Relaxed crystal structures

YMgCu (P-62m), relaxed in PBE:
{"group": "P-62m", "cell": {"a": 7.474, "c": 4.004}, "sites": [["Y", "3g", 0.5862, 0, 0.5], ["Mg", "3f", 0.2428, 0, 0], ["Cu", "1b", 0, 0, 0.5], ["Cu", "2c", "1/3", "2/3", 0]]}

LiCu2Al (Fm-3m), relaxed in PBE:
{"group": "Fm-3m", "cell": {"a": 5.896}, "sites": [["Al", "4a", 0, 0, 0], ["Li", "4b", 0.5, 0.5, 0.5], ["Cu", "8c", 0.25, 0.25, 0.25]]}

Li3ScCu3Al2 (P3m1), relaxed in PBE:
{"group": "P3m1", "cell": {"a": 4.347, "c": 8.202}, "sites": [["Al", "1a", 0, 0, 0.012], ["Cu", "1b", "1/3", "2/3", 0.0835], ["Sc", "1c", "2/3", "1/3", 0.2125], ["Cu", "1a", 0, 0, 0.3399], ["Al", "1b", "1/3", "2/3", 0.4315], ["Cu", "1c", "2/3", "1/3", 0.5338], ["Li", "1a", 0, 0, 0.6366], ["Li", "1b", "1/3", "2/3", 0.7828], ["Li", "1c", "2/3", "1/3", 0.8643]]}

Li2ScCu2Al (P4mm), relaxed in PBE:
{"group": "P4mm", "cell": {"a": 4.379, "c": 9.793}, "sites": [["Sc", "1a", 0, 0, 0], ["Al", "1b", 0.5, 0.5, 0.001], ["Cu", "2c", 0.5, 0, 0.1548], ["Al", "1a", 0, 0, 0.3176], ["Sc", "1b", 0.5, 0.5, 0.316], ["Cu", "2c", 0.5, 0, 0.4723], ["Li", "1a", 0, 0, 0.6058], ["Li", "1b", 0.5, 0.5, 0.6294], ["Li", "2c", 0.5, 0, 0.7947]]}

Li2ScCu2Al (P3m1), no spin, relaxed in PBE:
{"group": "P3m1", "cell": {"a": 4.415, "c": 11.021}, "sites": [["Al", "1a", 0, 0, 0], ["Cu", "1b", "1/3", "2/3", 0.0525], ["Sc", "1c", "2/3", "1/3", 0.1524], ["Cu", "1a", 0, 0, 0.2368], ["Al", "1b", "1/3", "2/3", 0.3166], ["Cu", "1c", "2/3", "1/3", 0.3958], ["Sc", "1a", 0, 0, 0.4751], ["Cu", "1b", "1/3", "2/3", 0.5651], ["Li", "1c", "2/3", "1/3", 0.635], ["Li", "1a", 0, 0, 0.7407], ["Li", "1b", "1/3", "2/3", 0.8255], ["Li", "1c", "2/3", "1/3", 0.9003]]}

Li2ScCu2Al (Amm2), no spin, relaxed in PBE:
{"group": "Amm2", "cell": {"a": 4.366, "b": 4.378, "c": 30.475}, "sites": [["Sc", "2a", 0, 0, 0], ["Al", "2b", 0.5, 0, 0.5011], ["Cu", "2b", 0.5, 0, 0.0507], ["Cu", "2a", 0, 0, 0.5501], ["Al", "2a", 0, 0, 0.1021], ["Sc", "2b", 0.5, 0, 0.6026], ["Cu", "2b", 0.5, 0, 0.1529], ["Cu", "2a", 0, 0, 0.6535], ["Sc", "2a", 0, 0, 0.2043], ["Al", "2b", 0.5, 0, 0.7051], ["Cu", "2b", 0.5, 0, 0.2552], ["Cu", "2a", 0, 0, 0.7548], ["Li", "2a", 0, 0, 0.3047], ["Li", "2b", 0.5, 0, 0.799], ["Li", "2b", 0.5, 0, 0.3667], ["Li", "2a", 0, 0, 0.8645], ["Li", "2a", 0, 0, 0.4322], ["Li", "2b", 0.5, 0, 0.9311]]}

Li5Sc2Cu5Al3 (P3m1), relaxed in PBE:
{"group": "P3m1", "cell": {"a": 4.38, "c": 13.876}, "sites": [["Al", "1a", 0, 0, 0], ["Cu", "1b", "1/3", "2/3", 0.0499], ["Sc", "1c", "2/3", "1/3", 0.1213], ["Cu", "1a", 0, 0, 0.1905], ["Al", "1b", "1/3", "2/3", 0.252], ["Cu", "1c", "2/3", "1/3", 0.3147], ["Sc", "1a", 0, 0, 0.383], ["Cu", "1b", "1/3", "2/3", 0.4507], ["Al", "1c", "2/3", "1/3", 0.5066], ["Cu", "1a", 0, 0, 0.5745], ["Li", "1b", "1/3", "2/3", 0.6281], ["Li", "1c", "2/3", "1/3", 0.7015], ["Li", "1a", 0, 0, 0.7793], ["Li", "1b", "1/3", "2/3", 0.8739], ["Li", "1c", "2/3", "1/3", 0.9176]]}

Li2ScCu2Al (P3m1), no spin, relaxed in PBE:
{"group": "P3m1", "cell": {"a": 4.418, "c": 16.756}, "sites": [["Al", "1a", 0, 0, 0], ["Cu", "1b", "1/3", "2/3", 0.0393], ["Sc", "1c", "2/3", "1/3", 0.0989], ["Cu", "1a", 0, 0, 0.1558], ["Al", "1b", "1/3", "2/3", 0.2056], ["Cu", "1c", "2/3", "1/3", 0.2597], ["Sc", "1a", 0, 0, 0.3145], ["Cu", "1b", "1/3", "2/3", 0.3656], ["Al", "1c", "2/3", "1/3", 0.4209], ["Cu", "1a", 0, 0, 0.4753], ["Sc", "1b", "1/3", "2/3", 0.5253], ["Cu", "1c", "2/3", "1/3", 0.5793], ["Li", "1a", 0, 0, 0.6339], ["Li", "1b", "1/3", "2/3", 0.7063], ["Li", "1c", "2/3", "1/3", 0.7416], ["Li", "1a", 0, 0, 0.8243], ["Li", "1b", "1/3", "2/3", 0.8936], ["Li", "1c", "2/3", "1/3", 0.9279]]}

Li2ScCu2Al (P3m1), relaxed in PBE:
{"group": "P3m1", "cell": {"a": 4.418, "c": 16.757}, "sites": [["Al", "1a", 0, 0, 0], ["Cu", "1b", "1/3", "2/3", 0.0393], ["Sc", "1c", "2/3", "1/3", 0.0989], ["Cu", "1a", 0, 0, 0.1557], ["Al", "1b", "1/3", "2/3", 0.2055], ["Cu", "1c", "2/3", "1/3", 0.2596], ["Sc", "1a", 0, 0, 0.3145], ["Cu", "1b", "1/3", "2/3", 0.3655], ["Al", "1c", "2/3", "1/3", 0.4208], ["Cu", "1a", 0, 0, 0.4753], ["Sc", "1b", "1/3", "2/3", 0.5252], ["Cu", "1c", "2/3", "1/3", 0.5793], ["Li", "1a", 0, 0, 0.634], ["Li", "1b", "1/3", "2/3", 0.7061], ["Li", "1c", "2/3", "1/3", 0.7417], ["Li", "1a", 0, 0, 0.8244], ["Li", "1b", "1/3", "2/3", 0.8935], ["Li", "1c", "2/3", "1/3", 0.9279]]}
